Relaxed structures: La2GaAl2Ge

In La2GaAl2Ge, a fraction x of the Ge atoms was replaced by Sn. Every composition used one cell of 12 atoms with 2 of these sites, and the atoms and the lattice relaxed.

La2GaAl2Ge (Amm2), relaxed in r2SCAN (our DFT code):
{"group": "Amm2", "cell": {"a": 8.979, "b": 4.312, "c": 7.482}, "sites": [["Al", "2a", 0, 0, 0.6666], ["Al", "2b", 0.5, 0, 0.6666], ["Ga", "2a", 0, 0, 0.3336], ["Ge", "2b", 0.5, 0, 0.3336], ["La", "4c", 0.2493, 0, 0.9998]]}

La2GaAl2Ge (Amm2), relaxed in PBEsol (our DFT code):
{"group": "Amm2", "cell": {"a": 8.707, "b": 4.301, "c": 7.459}, "sites": [["Al", "2a", 0, 0, 0.6666], ["Al", "2b", 0.5, 0, 0.6666], ["Ga", "2a", 0, 0, 0.3335], ["Ge", "2b", 0.5, 0, 0.3335], ["La", "4c", 0.2499, 0, 0.9999]]}

La2GaAl2Ge (Amm2), relaxed in r2SCAN+SOC (our DFT code):
{"group": "Amm2", "cell": {"a": 8.976, "b": 4.311, "c": 7.482}, "sites": [["Al", "2a", 0, 0, 0.6666], ["Al", "2b", 0.5, 0, 0.6666], ["Ga", "2a", 0, 0, 0.3336], ["Ge", "2b", 0.5, 0, 0.3336], ["La", "4c", 0.2492, 0, 0.9998]]}

La2GaAl2Ge (Amm2), relaxed in HSE06 (our DFT code):
{"group": "Amm2", "cell": {"a": 8.889, "b": 4.317, "c": 7.493}, "sites": [["Al", "2a", 0, 0, 0.6666], ["Al", "2b", 0.5, 0, 0.6666], ["Ga", "2a", 0, 0, 0.3336], ["Ge", "2b", 0.5, 0, 0.3336], ["La", "4c", 0.2496, 0, 0.9998]]}

La2GaAl2Ge (Amm2), relaxed in HISS (our DFT code):
{"group": "Amm2", "cell": {"a": 8.92, "b": 4.302, "c": 7.465}, "sites": [["Al", "2a", 0, 0, 0.6666], ["Al", "2b", 0.5, 0, 0.6666], ["Ga", "2a", 0, 0, 0.3336], ["Ge", "2b", 0.5, 0, 0.3336], ["La", "4c", 0.2493, 0, 0.9998]]}

La2GaAl2Ge (Amm2), relaxed in LDA (CP2K):
{"group": "Amm2", "cell": {"a": 8.692, "b": 4.255, "c": 7.378}, "sites": [["Al", "2a", 0, 0, 0.6666], ["Al", "2b", 0.5, 0, 0.6666], ["Ga", "2a", 0, 0, 0.3335], ["Ge", "2b", 0.5, 0, 0.3335], ["La", "4c", 0.2496, 0, 0.9999]]}

La4Ga2Al4SnGe (Imm2), relaxed in PBEsol (our DFT code):
{"group": "Imm2", "cell": {"a": 4.372, "b": 17.407, "c": 7.581}, "sites": [["Al", "2a", 0, 0, 0.3477], ["Al", "2b", 0, 0.5, 0.3213], ["Al", "4d", 0, 0.2486, 0.3328], ["Ga", "4d", 0, 0.251, 0.666], ["Ge", "2a", 0, 0, 0.6703], ["La", "4d", 0, 0.1268, 0.9938], ["La", "4d", 0, 0.3734, 0.0053], ["Sn", "2b", 0, 0.5, 0.6649]]}

La4Ga2Al4SnGe (Imm2), relaxed in r2SCAN+SOC (our DFT code):
{"group": "Imm2", "cell": {"a": 4.383, "b": 17.968, "c": 7.605}, "sites": [["Al", "2a", 0, 0, 0.3479], ["Al", "2b", 0, 0.5, 0.3211], ["Al", "4d", 0, 0.249, 0.3329], ["Ga", "4d", 0, 0.2507, 0.6659], ["Ge", "2a", 0, 0, 0.6698], ["La", "4d", 0, 0.127, 0.9945], ["La", "4d", 0, 0.373, 0.0048], ["Sn", "2b", 0, 0.5, 0.6651]]}

La4Ga2Al4SnGe (Imm2), relaxed in HSE06 (our DFT code):
{"group": "Imm2", "cell": {"a": 4.388, "b": 17.794, "c": 7.612}, "sites": [["Al", "2a", 0, 0, 0.3473], ["Al", "2b", 0, 0.5, 0.3217], ["Al", "4d", 0, 0.249, 0.3329], ["Ga", "4d", 0, 0.2508, 0.6659], ["Ge", "2a", 0, 0, 0.6697], ["La", "4d", 0, 0.1268, 0.9943], ["La", "4d", 0, 0.3733, 0.005], ["Sn", "2b", 0, 0.5, 0.6652]]}

La4Ga2Al4SnGe (Imm2), relaxed in HISS (our DFT code):
{"group": "Imm2", "cell": {"a": 4.371, "b": 17.863, "c": 7.586}, "sites": [["Al", "2a", 0, 0, 0.3472], ["Al", "2b", 0, 0.5, 0.3217], ["Al", "4d", 0, 0.2491, 0.3329], ["Ga", "4d", 0, 0.2508, 0.6659], ["Ge", "2a", 0, 0, 0.6694], ["La", "4d", 0, 0.127, 0.9946], ["La", "4d", 0, 0.3731, 0.0048], ["Sn", "2b", 0, 0.5, 0.6653]]}

La4Ga2Al4SnGe (Imm2), relaxed in LDA (CP2K):
{"group": "Imm2", "cell": {"a": 4.322, "b": 17.394, "c": 7.496}, "sites": [["Al", "2a", 0, 0, 0.6526], ["Al", "2b", 0, 0.5, 0.6784], ["Al", "4d", 0, 0.2488, 0.6671], ["Ga", "4d", 0, 0.251, 0.334], ["Ge", "2a", 0, 0, 0.33], ["La", "4d", 0, 0.127, 0.0057], ["La", "4d", 0, 0.3732, 0.9951], ["Sn", "2b", 0, 0.5, 0.335]]}

La2GaAl2Sn (Amm2), relaxed in r2SCAN (our DFT code):
{"group": "Amm2", "cell": {"a": 8.982, "b": 4.458, "c": 7.736}, "sites": [["Al", "2a", 0, 0, 0.6667], ["Al", "2b", 0.5, 0, 0.6665], ["Ga", "2a", 0, 0, 0.3336], ["La", "4c", 0.2429, 0, 0.9999], ["Sn", "2b", 0.5, 0, 0.3334]]}

La2GaAl2Sn (Amm2), relaxed in PBEsol (our DFT code):
{"group": "Amm2", "cell": {"a": 8.69, "b": 4.446, "c": 7.709}, "sites": [["Al", "2a", 0, 0, 0.6667], ["Al", "2b", 0.5, 0, 0.6665], ["Ga", "2a", 0, 0, 0.3335], ["La", "4c", 0.2436, 0, 0.9999], ["Sn", "2b", 0.5, 0, 0.3334]]}

La2GaAl2Sn (Amm2), relaxed in HSE06 (our DFT code):
{"group": "Amm2", "cell": {"a": 8.896, "b": 4.459, "c": 7.738}, "sites": [["Al", "2a", 0, 0, 0.6667], ["Al", "2b", 0.5, 0, 0.6665], ["Ga", "2a", 0, 0, 0.3336], ["La", "4c", 0.2435, 0, 0.9999], ["Sn", "2b", 0.5, 0, 0.3334]]}

La2GaAl2Sn (Amm2), relaxed in HISS (our DFT code):
{"group": "Amm2", "cell": {"a": 8.93, "b": 4.444, "c": 7.712}, "sites": [["Al", "2a", 0, 0, 0.6667], ["Al", "2b", 0.5, 0, 0.6665], ["Ga", "2a", 0, 0, 0.3336], ["La", "4c", 0.2432, 0, 0.9999], ["Sn", "2b", 0.5, 0, 0.3334]]}
